Relaxed surfaces of Ac3AlO6 (Cmc21)

Miller indices refer to the conventional cell with roughly a = 9.7 Å, b = 12.1 Å, c = 5.8 Å. A slab's termination, or an adsorbate's site, needn't be the most stable one. Unless it was free, the lattice is the bulk crystal's, which may come from another functional.

A (110) slab (12 Ac, 4 Al and 24 O atoms), relaxed in r2SCAN:
40
Lattice="5.8015 0 0 0 7.7795 0 0 0 30.1333" pbc="T T F"
Ac 0.163 3.868 8.223
O 0.709 6.274 8.308
O 0.915 1.605 8.487
Al 0.24 0.054 9.067
O 4.326 0.2 9.443
O 4.28 3.922 9.774
Ac 2.886 6.035 9.867
O 1.385 4.05 10.158
Ac 2.724 1.954 10.405
O 1.178 7.658 10.632
Ac 5.604 4.036 12.094
O 3.957 6.143 12.089
O 4.259 2.01 12.4
O 1.35 2.174 12.548
Ac 5.768 0.152 12.776
O 1.34 5.737 13.452
Al 3.101 5.914 13.645
O 3.943 4.454 14.254
Ac 2.862 2.192 14.423
O 3.677 7.246 14.686
O 0.777 0.534 15.447
Ac 5.763 5.587 15.71
O 1.043 3.326 15.88
Al 0.2 1.865 16.488
O 4.241 2.042 16.681
Ac 2.867 7.628 17.357
O 4.251 5.605 17.586
O 1.358 5.77 17.733
O 1.056 1.636 18.044
Ac 2.703 3.744 18.039
O 4.078 0.121 19.502
Ac 5.625 5.826 19.728
O 4.286 3.729 19.975
Ac 5.787 1.744 20.266
O 1.38 3.858 20.36
O 1.425 7.58 20.691
Al 3.141 7.725 21.067
O 3.816 6.174 21.646
O 3.609 1.506 21.826
Ac 3.064 3.912 21.91

A (221) slab (24 Ac, 8 Al and 48 O atoms), relaxed in r2SCAN with the first 36 atoms held:
80
Lattice="7.7795 0 0 1.7529 13.8591 0 0 0 27.7252" pbc="T T F"
O 3.723 8.69 11.468
O 7.957 8.228 11.61
O 5.81 5.025 11.776
Ac 1.879 10.17 11.986
Al 1.836 3.416 12.157
Ac 3.742 6.317 12.242
O 7.516 11.696 12.171
Ac 3.949 13.499 12.194
O 7.26 0.472 12.471
Ac 5.791 9.636 12.464
Ac 5.584 2.765 12.714
Ac 7.654 6.093 12.923
O 3.899 11.195 12.937
O 4.472 0.417 12.959
Al 7.697 13.25 13.015
O 3.308 3.778 13.119
O 0.519 3.352 13.366
O 5.633 7.376 13.48
O 2.016 6.875 14.246
O 1.576 9.826 14.468
O 3.723 13.547 14.641
O 7.957 13.085 14.783
O 5.81 9.882 14.948
Ac 7.905 1.168 15.159
O 5.763 2.693 15.343
Al 1.836 8.273 15.33
Ac 2.196 4.496 15.367
Ac 3.742 11.174 15.415
Ac 4.038 0.634 15.637
O 7.26 5.329 15.643
Ac 5.584 7.622 15.887
O 2.147 2.193 16.11
O 4.472 5.274 16.132
Ac 7.654 10.95 16.095
Al 5.944 4.248 16.188
O 3.308 8.635 16.292
O 3.726 3.736 8.328
O 4.564 11.067 8.398
O 1.705 0.111 8.458
O 7.476 13.85 8.625
O 7.819 3.459 8.765
Ac 1.789 5.058 8.928
Ac 3.754 1.421 9.008
O 7.61 6.659 9.14
Ac 3.85 8.842 9.075
Al 3.797 12.416 9.197
Ac 5.761 4.742 9.265
Ac 7.019 11.639 9.291
O 1.361 9.301 9.416
Ac 7.598 1.191 9.605
O 3.82 6.415 9.72
Al 7.751 8.263 9.842
O 6.244 9.253 9.838
O 5.231 12.901 10.236
O 5.539 2.475 10.393
O 2.531 12.122 10.407
O 2.031 2.045 11.083
O 1.612 5.019 11.417
O 8.333 8.151 16.595
O 5.637 12.197 16.812
O 1.932 11.7 17.542
O 7.641 0.92 17.686
O 1.935 4.509 17.873
O 6.238 4.138 17.985
O 4.052 0.901 18.145
Ac 7.982 6.119 18.086
Ac 2.023 2.063 18.558
Ac 2.186 9.362 18.554
Al 1.783 13.182 18.564
O 5.79 7.402 18.677
O 7.299 9.984 18.747
Ac 3.951 5.426 18.801
Al 5.887 9.079 19.03
Ac 5.842 1.929 19.149
Ac 5.609 12.426 19.115
O 2.118 7.087 19.208
O 4.486 10.001 19.319
O 3.363 13.483 19.351
O 8.009 13.291 19.467
O 3.914 3.27 19.772

A (111) slab (18 Ac, 6 Al and 36 O atoms), relaxed in r2SCAN with the first 24 atoms held:
60
Lattice="7.7795 0 0 1.7529 9.5449 0 0 0 30.1006" pbc="T T F"
Ac 1.879 2.434 12.507
Ac 5.791 1.772 12.781
O 7.386 8.847 12.987
O 7.516 3.811 13.188
O 3.769 8.121 13.543
O 3.899 3.085 13.745
Ac 3.949 5.504 13.81
O 1.234 6.198 14.347
Al 7.697 4.997 14.501
O 1.576 1.284 14.733
O 6.225 5.983 14.79
Al 3.589 9.078 15.03
O 5.81 1.177 15.205
Ac 7.337 8.279 15.339
Ac 3.742 2.241 16.074
O 7.957 4.253 16.114
O 3.723 4.737 16.133
O 2.272 8.616 16.149
O 5.061 9.1 16.057
Ac 7.654 1.804 16.642
Ac 1.879 5.96 17.114
Ac 5.791 5.298 17.387
O 5.633 2.829 17.594
O 7.516 7.338 17.795
Ac 3.24 8.229 8.171
O 0.094 0.32 8.675
O 5.069 9.287 8.874
O 3.828 4.578 9.086
Ac 3.806 2.197 9.25
Al 7.749 1.485 9.961
O 1.296 2.677 10.01
O 6.246 2.465 10.112
O 3.362 7.259 10.256
Al 3.631 5.489 10.531
O 7.597 7.045 10.618
Ac 7.387 4.72 10.744
Ac 5.601 8.259 11.259
O 3.774 1.257 11.423
O 5.135 5.577 11.513
O 7.888 0.737 11.591
O 2.32 5.075 11.669
Ac 1.614 7.817 12.08
O 1.997 2.087 18.201
O 3.913 6.598 18.422
Ac 3.812 9.056 18.551
O 7.138 0.227 18.747
Al 7.695 8.514 19.093
O 1.683 4.876 19.383
O 6.207 9.465 19.52
Al 1.865 3.077 19.687
Ac 5.715 2.185 19.846
O 5.861 4.728 19.812
O 8.086 2.872 20.561
O 3.418 3.072 20.576
Ac 3.821 5.67 20.655
O 7.829 7.658 20.659
O 3.919 8.158 20.849
Ac 7.675 5.278 21.128
Ac 5.876 8.564 21.821
O 5.748 6.322 22.235

A (131) slab (24 Ac, 8 Al and 48 O atoms), relaxed in r2SCAN with the first 33 atoms held:
80
Lattice="9.7045 0 0 -1.363 11.2057 0 0 0 27.7123" pbc="T T F"
O 0.586 3.185 11.591
Ac 1.296 5.946 11.587
Al 6.305 0.884 12.02
O 3.837 5.357 11.969
O -1.032 10.275 11.981
Ac 7.607 4.031 12.064
Ac 1.425 9.94 12.103
O 5.033 8.046 12.501
O 5.621 2.432 12.617
Ac 7.753 8.027 12.558
Ac 3.157 2.949 12.799
O 0.5 7.809 12.978
Al 4.746 6.38 13.103
Ac 9.468 1.034 13.275
O 2.207 0.799 13.379
O 6.421 5.81 13.405
O 7.009 0.196 13.521
O 1.487 4.796 14.191
O 8.575 3.251 14.388
O 2.376 9.539 14.376
O 4.054 6.61 14.736
Ac 4.764 9.371 14.733
O 3.8 2.495 15.127
O 7.305 8.782 15.115
Ac 6.257 2.159 15.249
Al 0.069 4.309 15.166
Ac 1.37 7.457 15.209
O 0.159 0.266 15.647
Ac 2.88 0.247 15.704
O -0.616 5.858 15.763
Ac 6.625 6.374 15.944
O 5.331 0.028 16.124
Al 8.214 9.805 16.249
O 5.232 2.6 8.171
O 2.824 9.385 8.224
O -0.241 8.345 8.524
Ac 7.569 2.157 8.734
O 5.376 6.651 8.806
Ac 4.23 0.564 8.933
O 5.623 11.045 8.872
O 0.34 1.847 9.018
Ac 7.772 6.573 8.995
Al 1.363 8.851 9.025
Ac 4.336 4.526 9.297
O 1.776 4.6 9.515
Ac 8.217 10.499 9.516
O 6.922 4.271 9.79
Ac 4.624 8.712 9.846
O 0.915 10.46 9.758
Al 1.346 2.93 9.985
O 7.079 8.477 10.265
O 3.03 2.348 10.367
O 2.058 7.995 10.451
O 7.747 1.518 11.215
O 8.587 6.139 11.253
O 3.725 11.064 11.265
Ac 3.231 4.517 16.285
O 5.685 4.226 16.62
O 0.184 9.231 16.626
O 0.772 3.639 16.683
O 5.093 8.216 17.328
O 7.176 1.762 17.569
O 2.298 6.804 17.663
Ac -0.147 1.697 17.796
O 7.485 10.033 17.935
O 7.387 5.933 18.273
Ac 4.873 10.809 18.251
Ac 0.04 5.489 18.433
Al 3.762 7.549 18.389
O 2.241 0.696 18.525
O 3.43 3.446 18.523
Ac 6.248 3.709 18.858
Ac 0.825 9.337 18.935
Al 3.472 1.821 18.964
O 3.166 9.118 19.041
O 8.739 3.498 19.216
Ac 6.78 7.85 19.37
O 5 1.323 19.514
O 4.781 6.623 19.486
O -0.521 7.602 19.708
